Relaxed crystal structures

YAlAs2 (I41/amd), relaxed in r2SCAN+rVV10:
{"group": "I4_1/amd", "origin": 2, "cell": {"a": 5.713, "c": 10.666}, "sites": [["Y", "4a", 0, 0.75, 0.125], ["Al", "4b", 0, 0.25, 0.375], ["As", "8e", 0, 0.25, 0.1417]]}

YAlAs2 (P3m1), relaxed in r2SCAN+rVV10:
{"group": "P3m1", "cell": {"a": 4.065, "c": 6.792}, "sites": [["Y", "1a", 0, 0, 0], ["As", "1b", "1/3", "2/3", 0.2115], ["Al", "1b", "1/3", "2/3", 0.5567], ["As", "1c", "2/3", "1/3", 0.7044]]}

YAlAs2 (Pnma), relaxed in r2SCAN+rVV10:
{"group": "Pnma", "cell": {"a": 14.455, "b": 4.085, "c": 6.711}, "sites": [["Y", "4c", 0.1397, 0.25, 0.02], ["Al", "4c", 0.434, 0.25, 0.1252], ["As", "4c", 0.2118, 0.75, 0.785], ["As", "4c", 0.0305, 0.75, 0.2633]]}

YAlAs2 (I4/mcm), relaxed in r2SCAN+rVV10:
{"group": "I4/mcm", "cell": {"a": 7.102, "c": 6.569}, "sites": [["Y", "4a", 0, 0, 0.25], ["Al", "4b", 0, 0.5, 0.25], ["As", "8h", 0.1866, 0.6866, 0]]}

YAlAs2 (P3m1), relaxed in r2SCAN+rVV10:
{"group": "P3m1", "cell": {"a": 4.053, "c": 132.814}, "sites": [["As", "1a", 0, 0, 0], ["Y", "1c", "2/3", "1/3", 0.0148], ["As", "1b", "1/3", "2/3", 0.0266], ["Y", "1a", 0, 0, 0.0397], ["As", "1c", "2/3", "1/3", 0.052], ["Y", "1b", "1/3", "2/3", 0.065], ["As", "1a", 0, 0, 0.0775], ["Y", "1c", "2/3", "1/3", 0.0903], ["As", "1b", "1/3", "2/3", 0.103], ["Y", "1a", 0, 0, 0.1157], ["As", "1c", "2/3", "1/3", 0.1284], ["Y", "1b", "1/3", "2/3", 0.1412], ["As", "1a", 0, 0, 0.1539], ["Y", "1c", "2/3", "1/3", 0.1666], ["As", "1b", "1/3", "2/3", 0.1794], ["Y", "1a", 0, 0, 0.1921], ["As", "1c", "2/3", "1/3", 0.2048], ["Y", "1b", "1/3", "2/3", 0.2176], ["As", "1a", 0, 0, 0.2303], ["Y", "1c", "2/3", "1/3", 0.243], ["As", "1b", "1/3", "2/3", 0.2558], ["Y", "1a", 0, 0, 0.2685], ["As", "1c", "2/3", "1/3", 0.2812], ["Y", "1b", "1/3", "2/3", 0.294], ["As", "1a", 0, 0, 0.3067], ["Y", "1c", "2/3", "1/3", 0.3194], ["As", "1b", "1/3", "2/3", 0.3322], ["Y", "1a", 0, 0, 0.3449], ["As", "1c", "2/3", "1/3", 0.3576], ["Y", "1b", "1/3", "2/3", 0.3704], ["As", "1a", 0, 0, 0.3831], ["Y", "1c", "2/3", "1/3", 0.3958], ["As", "1b", "1/3", "2/3", 0.4086], ["Y", "1a", 0, 0, 0.4213], ["As", "1c", "2/3", "1/3", 0.434], ["Y", "1b", "1/3", "2/3", 0.4468], ["As", "1a", 0, 0, 0.4595], ["Y", "1c", "2/3", "1/3", 0.4723], ["As", "1b", "1/3", "2/3", 0.485], ["Y", "1a", 0, 0, 0.498], ["As", "1c", "2/3", "1/3", 0.5104], ["Al", "1c", "2/3", "1/3", 0.5286], ["As", "1b", "1/3", "2/3", 0.5347], ["Al", "1b", "1/3", "2/3", 0.5531], ["As", "1a", 0, 0, 0.5592], ["Al", "1a", 0, 0, 0.5776], ["As", "1c", "2/3", "1/3", 0.5837], ["Al", "1c", "2/3", "1/3", 0.6021], ["As", "1b", "1/3", "2/3", 0.6082], ["Al", "1b", "1/3", "2/3", 0.6266], ["As", "1a", 0, 0, 0.6326], ["Al", "1a", 0, 0, 0.6511], ["As", "1c", "2/3", "1/3", 0.6571], ["Al", "1c", "2/3", "1/3", 0.6755], ["As", "1b", "1/3", "2/3", 0.6816], ["Al", "1b", "1/3", "2/3", 0.7], ["As", "1a", 0, 0, 0.7061], ["Al", "1a", 0, 0, 0.7245], ["As", "1c", "2/3", "1/3", 0.7306], ["Al", "1c", "2/3", "1/3", 0.749], ["As", "1b", "1/3", "2/3", 0.755], ["Al", "1b", "1/3", "2/3", 0.7735], ["As", "1a", 0, 0, 0.7795], ["Al", "1a", 0, 0, 0.7979], ["As", "1c", "2/3", "1/3", 0.804], ["Al", "1c", "2/3", "1/3", 0.8224], ["As", "1b", "1/3", "2/3", 0.8285], ["Al", "1b", "1/3", "2/3", 0.8469], ["As", "1a", 0, 0, 0.853], ["Al", "1a", 0, 0, 0.8714], ["As", "1c", "2/3", "1/3", 0.8774], ["Al", "1c", "2/3", "1/3", 0.8959], ["As", "1b", "1/3", "2/3", 0.9019], ["Al", "1b", "1/3", "2/3", 0.9204], ["As", "1a", 0, 0, 0.9264], ["Al", "1a", 0, 0, 0.9448], ["As", "1c", "2/3", "1/3", 0.9509], ["Al", "1c", "2/3", "1/3", 0.9693], ["As", "1b", "1/3", "2/3", 0.9753], ["Al", "1b", "1/3", "2/3", 0.9936]]}

YAlAs2 (Pmn21), relaxed in r2SCAN+rVV10:
{"group": "Pmn2_1", "cell": {"a": 4.04, "b": 81.457, "c": 5.763}, "sites": [["As", "2a", 0, 0.0127, 0.0014], ["Y", "2a", 0, 0.0127, 0.5014], ["As", "2a", 0.5, 0.0381, 0.5014], ["Y", "2a", 0.5, 0.0381, 0.0014], ["As", "2a", 0, 0.0635, 0.0014], ["Y", "2a", 0, 0.0635, 0.5014], ["As", "2a", 0.5, 0.0889, 0.5014], ["Y", "2a", 0.5, 0.0888, 0.0014], ["As", "2a", 0, 0.1143, 0.0013], ["Y", "2a", 0, 0.1142, 0.5013], ["As", "2a", 0.5, 0.1397, 0.5012], ["Y", "2a", 0.5, 0.1396, 0.0012], ["As", "2a", 0, 0.1651, 0.0011], ["Y", "2a", 0, 0.165, 0.501], ["As", "2a", 0.5, 0.1906, 0.5009], ["Y", "2a", 0.5, 0.1903, 0.0005], ["As", "2a", 0, 0.2159, 0], ["Y", "2a", 0, 0.216, 0.4986], ["As", "2a", 0.5, 0.241, 0.5078], ["Y", "2a", 0.5, 0.2407, -0.0037], ["As", "2a", 0, 0.2677, 0.0991], ["Al", "2a", 0.5, 0.2691, 0.3654], ["As", "2a", 0.5, 0.2931, 0.6139], ["Al", "2a", 0, 0.2924, 0.8598], ["As", "2a", 0, 0.3171, 0.1085], ["Al", "2a", 0.5, 0.3172, 0.3553], ["As", "2a", 0.5, 0.3415, 0.6089], ["Al", "2a", 0, 0.3415, 0.8566], ["As", "2a", 0, 0.3659, 0.1087], ["Al", "2a", 0.5, 0.3659, 0.3564], ["As", "2a", 0.5, 0.3903, 0.6087], ["Al", "2a", 0, 0.3902, 0.8565], ["As", "2a", 0, 0.4146, 0.1087], ["Al", "2a", 0.5, 0.4146, 0.3564], ["As", "2a", 0.5, 0.439, 0.6087], ["Al", "2a", 0, 0.439, 0.8564], ["As", "2a", 0, 0.4634, 0.1087], ["Al", "2a", 0.5, 0.4634, 0.3564], ["As", "2a", 0.5, 0.4878, 0.6087], ["Al", "2a", 0, 0.4878, 0.8564]]}

YAlAs2 (Amm2), relaxed in r2SCAN+rVV10:
{"group": "Amm2", "cell": {"a": 4.072, "b": 4.065, "c": 229.74}, "sites": [["As", "2a", 0, 0, 0], ["Y", "2b", 0.5, 0.5, -0.0002], ["As", "2b", 0.5, 0.5, 0.0127], ["Y", "2a", 0, 0, 0.0125], ["As", "2a", 0, 0, 0.0253], ["Y", "2b", 0.5, 0.5, 0.0253], ["As", "2b", 0.5, 0.5, 0.038], ["Y", "2a", 0, 0, 0.0379], ["As", "2a", 0, 0, 0.0506], ["Y", "2b", 0.5, 0.5, 0.0506], ["As", "2b", 0.5, 0.5, 0.0633], ["Y", "2a", 0, 0, 0.0633], ["As", "2a", 0, 0, 0.076], ["Y", "2b", 0.5, 0.5, 0.076], ["As", "2b", 0.5, 0.5, 0.0886], ["Y", "2a", 0, 0, 0.0886], ["As", "2a", 0, 0, 0.1013], ["Y", "2b", 0.5, 0.5, 0.1013], ["As", "2b", 0.5, 0.5, 0.1139], ["Y", "2a", 0, 0, 0.1139], ["As", "2a", 0, 0, 0.1266], ["Y", "2b", 0.5, 0.5, 0.1266], ["As", "2b", 0.5, 0.5, 0.1393], ["Y", "2a", 0, 0, 0.1393], ["As", "2a", 0, 0, 0.1519], ["Y", "2b", 0.5, 0.5, 0.1519], ["As", "2b", 0.5, 0.5, 0.1646], ["Y", "2a", 0, 0, 0.1646], ["As", "2a", 0, 0, 0.1773], ["Y", "2b", 0.5, 0.5, 0.1772], ["As", "2b", 0.5, 0.5, 0.1899], ["Y", "2a", 0, 0, 0.1899], ["As", "2a", 0, 0, 0.2026], ["Y", "2b", 0.5, 0.5, 0.2025], ["As", "2b", 0.5, 0.5, 0.2152], ["Y", "2a", 0, 0, 0.2151], ["As", "2a", 0, 0, 0.228], ["Y", "2b", 0.5, 0.5, 0.2276], ["As", "2b", 0.5, 0.5, 0.2403], ["Y", "2a", 0, 0, 0.2403], ["Al", "2b", 0.5, 0.5, 0.2506], ["As", "2a", 0, 0.5, 0.2565], ["Al", "2a", 0, 0, 0.2626], ["As", "2b", 0.5, 0, 0.2687], ["Al", "2b", 0.5, 0.5, 0.2748], ["As", "2a", 0, 0.5, 0.2808], ["Al", "2a", 0, 0, 0.2869], ["As", "2b", 0.5, 0, 0.2929], ["Al", "2b", 0.5, 0.5, 0.299], ["As", "2a", 0, 0.5, 0.3051], ["Al", "2a", 0, 0, 0.3112], ["As", "2b", 0.5, 0, 0.3172], ["Al", "2b", 0.5, 0.5, 0.3233], ["As", "2a", 0, 0.5, 0.3293], ["Al", "2a", 0, 0, 0.3354], ["As", "2b", 0.5, 0, 0.3415], ["Al", "2b", 0.5, 0.5, 0.3476], ["As", "2a", 0, 0.5, 0.3536], ["Al", "2a", 0, 0, 0.3597], ["As", "2b", 0.5, 0, 0.3658], ["Al", "2b", 0.5, 0.5, 0.3719], ["As", "2a", 0, 0.5, 0.3779], ["Al", "2a", 0, 0, 0.384], ["As", "2b", 0.5, 0, 0.39], ["Al", "2b", 0.5, 0.5, 0.3961], ["As", "2a", 0, 0.5, 0.4022], ["Al", "2a", 0, 0, 0.4083], ["As", "2b", 0.5, 0, 0.4143], ["Al", "2b", 0.5, 0.5, 0.4204], ["As", "2a", 0, 0.5, 0.4264], ["Al", "2a", 0, 0, 0.4325], ["As", "2b", 0.5, 0, 0.4386], ["Al", "2b", 0.5, 0.5, 0.4447], ["As", "2a", 0, 0.5, 0.4507], ["Al", "2a", 0, 0, 0.4568], ["As", "2b", 0.5, 0, 0.4628], ["Al", "2b", 0.5, 0.5, 0.469], ["As", "2a", 0, 0.5, 0.475], ["Al", "2a", 0, 0, 0.4811], ["As", "2b", 0.5, 0, 0.4871]]}

YAlAs2 (P21/c), relaxed in r2SCAN+rVV10:
{"group": "P2_1/c", "cell": {"a": 6.915, "b": 7.253, "c": 7.627, "beta": 88.17}, "sites": [["Y", "4e", 0.3585, 0.0426, 0.2551], ["Al", "4e", 0.0979, 0.69, 0.084], ["As", "4e", 0.0806, 0.3637, 0.1873], ["As", "4e", 0.5728, 0.2442, -0.0049]]}

LaAlAs2 (P21/c), relaxed in r2SCAN+rVV10:
{"group": "P2_1/c", "cell": {"a": 7.439, "b": 7.444, "c": 7.722, "beta": 97.21}, "sites": [["La", "4e", 0.3492, 0.0588, 0.2296], ["Al", "4e", 0.0998, 0.8182, -0.104], ["As", "4e", 0.0703, 0.349, 0.3463], ["As", "4e", 0.591, 0.2595, 0.0113]]}

YAlAs2 (Pmn21), relaxed in r2SCAN+rVV10:
{"group": "Pmn2_1", "cell": {"a": 4.025, "b": 16.554, "c": 5.793}, "sites": [["As", "2a", 0, 0.0621, 0], ["Y", "2a", 0, 0.0642, 0.4978], ["As", "2a", 0.5, 0.1865, 0.5084], ["Y", "2a", 0.5, 0.1845, -0.0043], ["As", "2a", 0, 0.3175, 0.0992], ["Al", "2a", 0.5, 0.3241, 0.3649], ["As", "2a", 0.5, 0.4423, 0.6129], ["Al", "2a", 0, 0.4381, 0.858]]}

YAlAs2 (Pmn21), relaxed in r2SCAN+rVV10:
{"group": "Pmn2_1", "cell": {"a": 4.036, "b": 49.02, "c": 5.768}, "sites": [["Y", "2a", 0, 0.0211, -0.0006], ["Y", "2a", 0, 0.1055, -0.0005], ["Y", "2a", 0, 0.1902, 0.0019], ["Y", "2a", 0, 0.7688, 0.0041], ["Y", "2a", 0, 0.8526, 0], ["Y", "2a", 0, 0.9368, -0.0005], ["Al", "2a", 0, 0.3172, 0.6407], ["Al", "2a", 0, 0.3986, 0.6439], ["Al", "2a", 0, 0.4797, 0.644], ["Al", "2a", 0, 0.5608, 0.644], ["Al", "2a", 0, 0.6416, 0.6452], ["Al", "2a", 0, 0.7216, 0.6351], ["As", "2a", 0, 0.0211, 0.4994], ["As", "2a", 0, 0.1055, 0.4995], ["As", "2a", 0, 0.19, 0.5005], ["As", "2a", 0, 0.2762, 0.4015], ["As", "2a", 0, 0.3581, 0.3921], ["As", "2a", 0, 0.4392, 0.3919], ["As", "2a", 0, 0.5202, 0.3918], ["As", "2a", 0, 0.6013, 0.3917], ["As", "2a", 0, 0.6817, 0.3868], ["As", "2a", 0, 0.7682, 0.4926], ["As", "2a", 0, 0.8521, 0.4996], ["As", "2a", 0, 0.9366, 0.4995]]}
